Relaxed surfaces of ScNTi3C3 (R3m)

Miller indices refer to the conventional cell with roughly a = 3.1 Å, c = 30.4 Å. A slab's termination, or an adsorbate's site, needn't be the most stable one. Unless it was free, the lattice is the bulk crystal's, which may come from another functional.

A (01-18) slab (15 C, 5 N, 5 Sc and 15 Ti atoms), relaxed in r2SCAN with the first 8 atoms held:
40
Lattice="3.0863 0 0 0 12.3991 0 0 0 23.778" pbc="T T F"
C 0 12.374 11.824
Sc 1.543 1.618 11.89
Ti 1.543 4.752 11.914
C 0 6.256 11.882
Ti 1.543 7.814 11.887
C 0 9.319 11.856
Ti 1.543 10.881 11.865
N 0 3.259 11.954
C 0 3.035 7.403
Sc 1.543 4.737 7.474
C 0 9.315 7.536
C 0 12.364 7.489
Ti 1.543 1.552 7.554
N 0 6.336 7.579
Ti 1.543 10.859 7.613
Ti 1.543 7.821 7.674
C 1.543 1.526 9.625
Ti 0 0.027 9.698
Sc 0 3.17 9.682
N 1.543 4.798 9.719
Ti 0 6.268 9.729
C 1.543 7.786 9.703
Ti 0 9.355 9.739
C 1.543 10.858 9.68
Ti 0 6.295 14.036
Sc 0 0.04 14.073
N 1.543 1.719 14.146
Ti 0 3.238 14.051
C 1.543 4.722 14.058
C 1.543 7.785 14.062
Ti 0 9.357 14.066
C 1.543 10.823 14.063
Ti 1.543 1.682 16.116
Ti 1.543 4.734 16.134
Ti 1.543 7.787 16.147
C 0 3.197 16.221
C 0 6.227 16.233
N 0 0.218 16.293
C 0 9.237 16.278
Sc 1.543 10.948 16.32

A (01-18) slab (12 C, 4 N, 4 Sc and 12 Ti atoms), relaxed in RPBE with the first 16 atoms held:
32
Lattice="3.1115 0 0 0 12.4983 0 0 0 21.6456" pbc="T T F"
C 0 3.054 6.159
C 0 12.462 6.22
Ti 1.556 1.56 6.314
Sc 1.556 4.767 6.253
N 0 6.378 6.316
C 0 9.385 6.255
Ti 1.556 7.877 6.412
Ti 1.556 10.94 6.352
Ti 0 0.013 8.444
C 1.556 1.519 8.405
C 1.556 10.941 8.439
Sc 0 3.175 8.471
N 1.556 4.83 8.536
Ti 0 6.339 8.498
C 1.556 7.856 8.467
Ti 0 9.421 8.469
Ti 1.556 4.813 10.649
Ti 1.556 7.887 10.639
C 0 9.391 10.646
C 0 12.452 10.645
Sc 1.556 1.583 10.666
N 0 3.273 10.735
C 0 6.308 10.654
Ti 1.556 10.972 10.655
Ti 0 3.24 12.725
Ti 0 6.315 12.746
C 1.556 4.769 12.845
Ti 0 9.39 12.753
Sc 0 0.076 12.924
N 1.556 1.76 12.919
C 1.556 7.824 12.859
C 1.556 10.853 12.9

A (01-18) slab (12 C, 4 N, 4 Sc and 12 Ti atoms), relaxed in RPBE with the first 16 atoms held:
32
Lattice="3.1115 0 0 0 12.4983 0 0 0 21.6456" pbc="T T F"
Sc 0 0.076 6.24
N 1.556 1.761 6.218
C 1.556 4.762 6.274
C 1.556 7.827 6.271
C 1.556 10.86 6.253
Ti 0 3.237 6.392
Ti 0 6.318 6.379
Ti 0 9.397 6.389
N 0 3.281 8.405
Ti 1.556 4.789 8.442
Sc 1.556 1.626 8.47
C 0 6.307 8.474
Ti 1.556 7.872 8.472
C 0 9.392 8.502
Ti 1.556 10.962 8.496
C 0 12.468 8.536
N 1.556 4.827 10.647
Ti 0 6.318 10.641
Ti 0 9.425 10.634
Ti 0 0.021 10.669
C 1.556 1.534 10.747
Sc 0 3.187 10.704
C 1.556 7.844 10.657
C 1.556 10.937 10.678
Ti 1.556 7.88 12.711
Ti 1.556 1.553 12.832
N 0 6.383 12.831
Ti 1.556 10.937 12.764
Sc 1.556 4.773 12.919
C 0 9.387 12.861
C 0 12.457 12.907
C 0 3.051 13.004

A (01-18) slab with H added as an adsorbate (24 C, 1 H, 8 N, 8 Sc and 24 Ti atoms), relaxed in RPBE with the first 32 atoms held:
65
Lattice="6.223 0 0 0 12.4983 0 0 0 21.6456" pbc="T T F"
Sc 0 0.076 6.24
Sc 3.112 0.076 6.24
N 1.556 1.761 6.218
N 4.667 1.761 6.218
C 1.556 4.762 6.274
C 4.667 4.762 6.274
C 1.556 7.827 6.271
C 4.667 7.827 6.271
C 1.556 10.86 6.253
C 4.667 10.86 6.253
Ti 0 3.237 6.392
Ti 3.112 3.237 6.392
Ti 0 6.318 6.379
Ti 3.112 6.318 6.379
Ti 0 9.397 6.389
Ti 3.112 9.397 6.389
N 0 3.281 8.405
N 3.112 3.281 8.405
Ti 1.556 4.789 8.442
Ti 4.667 4.789 8.442
Sc 1.556 1.626 8.47
Sc 4.667 1.626 8.47
C 0 6.307 8.474
C 3.112 6.307 8.474
Ti 1.556 7.872 8.472
Ti 4.667 7.872 8.472
C 0 9.392 8.502
C 3.112 9.392 8.502
Ti 1.556 10.962 8.496
Ti 4.667 10.962 8.496
C 0 12.468 8.536
C 3.112 12.468 8.536
Ti 0 6.322 10.632
Ti 3.112 6.332 10.624
Ti 0 9.423 10.63
Ti 3.112 9.423 10.632
Ti 0 0.008 10.67
Ti 3.112 0.003 10.652
Sc 0 3.181 10.737
Sc 3.112 3.183 10.7
N 1.552 4.823 10.66
N 4.671 4.823 10.66
C 1.556 7.844 10.655
C 4.667 7.844 10.655
C 1.556 10.935 10.677
C 4.667 10.935 10.677
C 1.551 1.537 10.762
C 4.672 1.537 10.762
Ti 1.552 7.886 12.708
Ti 4.671 7.886 12.708
Ti 1.591 1.504 12.816
Ti 4.632 1.504 12.816
N 0 6.396 12.833
N 3.112 6.393 12.831
Ti 1.554 10.926 12.763
Ti 4.669 10.926 12.763
Sc 1.582 4.803 12.89
Sc 4.641 4.803 12.89
C 0 9.391 12.867
C 3.112 9.394 12.862
C 0 12.456 12.906
C 3.112 12.463 12.917
C 3.112 3.063 13.003
C 0 3.081 13.064
H 0 3.231 14.181

A (01-18) slab with H added as an adsorbate (24 C, 1 H, 8 N, 8 Sc and 24 Ti atoms), relaxed in RPBE with the first 32 atoms held:
65
Lattice="6.223 0 0 0 12.4983 0 0 0 21.6456" pbc="T T F"
C 0 3.054 6.159
C 3.112 3.054 6.159
C 0 12.462 6.22
C 3.112 12.462 6.22
Ti 1.556 1.56 6.314
Ti 4.667 1.56 6.314
Sc 1.556 4.767 6.253
Sc 4.667 4.767 6.253
N 0 6.378 6.316
N 3.112 6.378 6.316
C 0 9.385 6.255
C 3.112 9.385 6.255
Ti 1.556 7.877 6.412
Ti 4.667 7.877 6.412
Ti 1.556 10.94 6.352
Ti 4.667 10.94 6.352
Ti 0 0.013 8.444
Ti 3.112 0.013 8.444
C 1.556 1.519 8.405
C 4.667 1.519 8.405
C 1.556 10.941 8.439
C 4.667 10.941 8.439
Sc 0 3.175 8.471
Sc 3.112 3.175 8.471
N 1.556 4.83 8.536
N 4.667 4.83 8.536
Ti 0 6.339 8.498
Ti 3.112 6.339 8.498
C 1.556 7.856 8.467
C 4.667 7.856 8.467
Ti 0 9.421 8.469
Ti 3.112 9.421 8.469
Ti 1.556 4.816 10.646
Ti 4.667 4.814 10.649
Ti 1.556 7.884 10.642
Ti 4.667 7.872 10.624
Ti 1.556 10.979 10.641
Sc 1.556 1.585 10.662
Sc 4.667 1.588 10.656
N 0 3.271 10.734
N 3.111 3.271 10.734
C 3.113 6.306 10.655
C 6.222 6.306 10.655
C 0.005 9.396 10.661
C 3.107 9.396 10.661
Ti 4.667 10.962 10.656
C 0.004 12.45 10.653
C 3.107 12.45 10.654
Ti 0.004 3.241 12.721
Ti 3.108 3.242 12.722
Ti 0.001 6.304 12.744
Ti 3.11 6.304 12.744
Ti 3.145 9.351 12.747
Ti 6.19 9.351 12.747
C 4.667 4.766 12.844
Sc 3.132 0.096 12.907
Sc 6.202 0.096 12.907
N 1.556 1.763 12.916
N 4.667 1.753 12.912
C 1.556 4.764 12.851
C 1.556 7.815 12.854
C 4.667 7.825 12.878
C 4.667 10.853 12.902
C 1.556 10.868 13.007
H 1.556 11.173 14.097
